Relaxed surfaces of ThTc2SiC (Cmcm)

Miller indices refer to the conventional cell with roughly a = 4.0 Å, b = 11.0 Å, c = 7.3 Å. A slab's termination, or an adsorbate's site, needn't be the most stable one. Unless it was free, the lattice is the bulk crystal's, which may come from another functional.

A (112) slab (8 C, 8 Si, 16 Tc and 8 Th atoms), relaxed in r2SCAN:
40
Lattice="5.8995 0 0 2.6821 10.4597 0 0 0 24.994" pbc="T T F"
Si 4.021 7.992 7.941
Tc 5.3 10.078 8.199
Th 4.736 2.394 8.481
C 5.853 4.884 8.607
Tc 4.058 5.65 8.648
C 7.153 10.114 8.619
Th 6.952 7.4 8.669
Tc 1.813 4.242 8.937
Si 1.729 1.753 8.995
Tc 3.011 10.077 9.365
Tc 4.141 7.863 10.412
Si 2.822 5.752 10.74
Tc 2.798 3.166 10.956
C 4.589 2.391 11.093
Th 6.036 10.393 11.095
Tc 0.489 1.659 11.244
C 5.894 7.651 11.184
Th 5.727 4.913 11.348
Tc 7.669 7.593 11.919
Si 3.074 9.693 11.854
Si 1.485 2.914 13.14
Tc 2.789 5.014 13.075
Th 4.73 7.694 13.646
Tc 1.388 0.489 13.75
C 4.564 4.957 13.81
Th 4.422 2.214 13.899
C 5.869 10.217 13.901
Tc 7.66 9.442 14.038
Si 7.636 6.856 14.254
Tc 6.317 4.745 14.581
Tc 1.547 2.531 15.629
Si 0.147 0.395 15.999
Tc 2.745 8.365 16.057
Th 3.506 5.207 16.325
Tc 6.4 6.958 16.346
C 3.305 2.493 16.375
C 4.605 7.724 16.386
Th 5.721 10.214 16.513
Tc 5.158 2.53 16.795
Si 6.437 4.616 17.053

A (130) slab (8 C, 8 Si, 16 Tc and 8 Th atoms), relaxed in r2SCAN with the first 16 atoms held:
40
Lattice="7.3012 0 0 0 8.1517 0 0 0 26.4611" pbc="T T F"
Th 5.476 4.733 11.483
Tc 0.448 7.112 11.847
Tc 3.202 7.112 11.847
Tc 4.099 1.623 11.904
Tc 6.853 1.623 11.904
Th 1.825 4.002 12.268
Si 1.825 0.875 12.708
C 0 5.823 13.231
C 3.651 5.823 13.231
Si 5.476 2.62 13.753
Th 5.476 7.644 14.193
Tc 0.448 1.871 14.557
Tc 3.202 1.871 14.557
Tc 4.099 4.535 14.615
Tc 6.853 4.535 14.615
Th 1.825 6.914 14.978
C 3.861 0.208 8.194
Si 5.563 4.919 8.314
Th 5.474 1.92 8.796
Tc 3.345 4.105 9.136
Tc 4.345 6.912 9.128
Tc 0.57 4.152 9.183
Th 1.916 1.099 9.552
Tc 6.986 6.505 9.662
Si 2.154 6.098 9.891
C 0.066 2.879 10.501
C 3.68 2.859 10.504
Si 5.416 7.903 11.069
Si 1.765 3.744 15.392
C 0.029 0.636 15.957
C 3.717 0.615 15.96
Si 5.805 5.549 16.57
Tc 3.335 5.142 16.799
Th 5.567 2.396 16.909
Tc 0.694 4.735 17.333
Tc 4.22 7.494 17.278
Tc 6.996 7.541 17.325
Th 1.824 1.575 17.665
Si 1.912 6.728 18.147
C 0.21 3.287 18.267

A (001) slab (4 C, 4 Si, 8 Tc and 4 Th atoms), relaxed in r2SCAN with the first 7 atoms held:
20
Lattice="3.9778 0 0 1.9889 5.5541 0 0 0 28.8452" pbc="T T F"
C 0 0 11.909
Tc 3.978 1.891 12.357
Si 1.989 2.565 13.734
Th 3.978 5.018 13.734
Tc 3.978 1.891 15.111
C 0 0 15.559
Tc 1.989 3.663 16.007
Tc 3.978 2.003 8.05
C 3.978 0.042 8.261
Tc 1.989 3.694 8.693
Th 1.989 0.517 9.943
Si 3.978 2.975 10.18
Tc 1.989 3.684 11.448
Th 1.989 0.545 17.354
Si 3.978 2.956 17.396
Tc 1.989 3.702 18.712
C 1.989 5.55 19.29
Tc 3.978 1.891 19.652
Si 1.989 2.545 20.93
Th 3.978 4.927 20.864

A (111) slab (8 C, 8 Si, 16 Tc and 8 Th atoms), relaxed in r2SCAN with the first 14 atoms held:
40
Lattice="5.8995 0 0 1.3411 8.2056 0 0 0 28.7266" pbc="T T F"
Tc 6.339 4.098 12.177
Th 3.383 2.391 12.487
Tc 2.778 7.928 12.709
Si 0.403 1.914 13.417
Si 1.473 5.951 13.544
C 4.558 8.036 13.481
Tc 6.339 8.143 14.252
Th 4.393 5.474 14.474
Tc 1.437 3.768 14.784
C 3.217 3.078 15.147
Tc 4.997 2.388 15.509
Th 2.042 0.682 15.819
Tc 1.437 6.219 16.041
Si 4.961 0.205 16.749
Th 5.569 0.346 8.018
Tc 4.013 7.192 8.316
C 5.743 6.344 8.451
Tc 1.723 5.909 8.992
Th 4.64 4.09 9.232
Tc 2.786 1.324 9.414
Si 1.689 3.574 9.915
C 4.557 1.536 10.12
Si 2.734 7.674 10.324
Tc 0.426 1.662 10.866
Th 5.665 7.168 11.173
Tc 2.725 5.406 11.449
C 4.539 4.746 11.776
C 3.221 6.316 16.807
Si 6.037 4.213 16.867
Tc 5.032 6.398 17.475
Th 3.047 3.741 17.839
Tc 6.038 2.012 18.131
C 1.914 1.317 18.457
Tc 3.665 0.626 18.854
Th 2.087 7.198 19.115
Tc 6.07 4.437 19.354
Si 4.955 6.576 19.93
C 1.939 4.724 19.989
Si 4.656 2.498 20.113
Tc 3.664 4.644 20.694
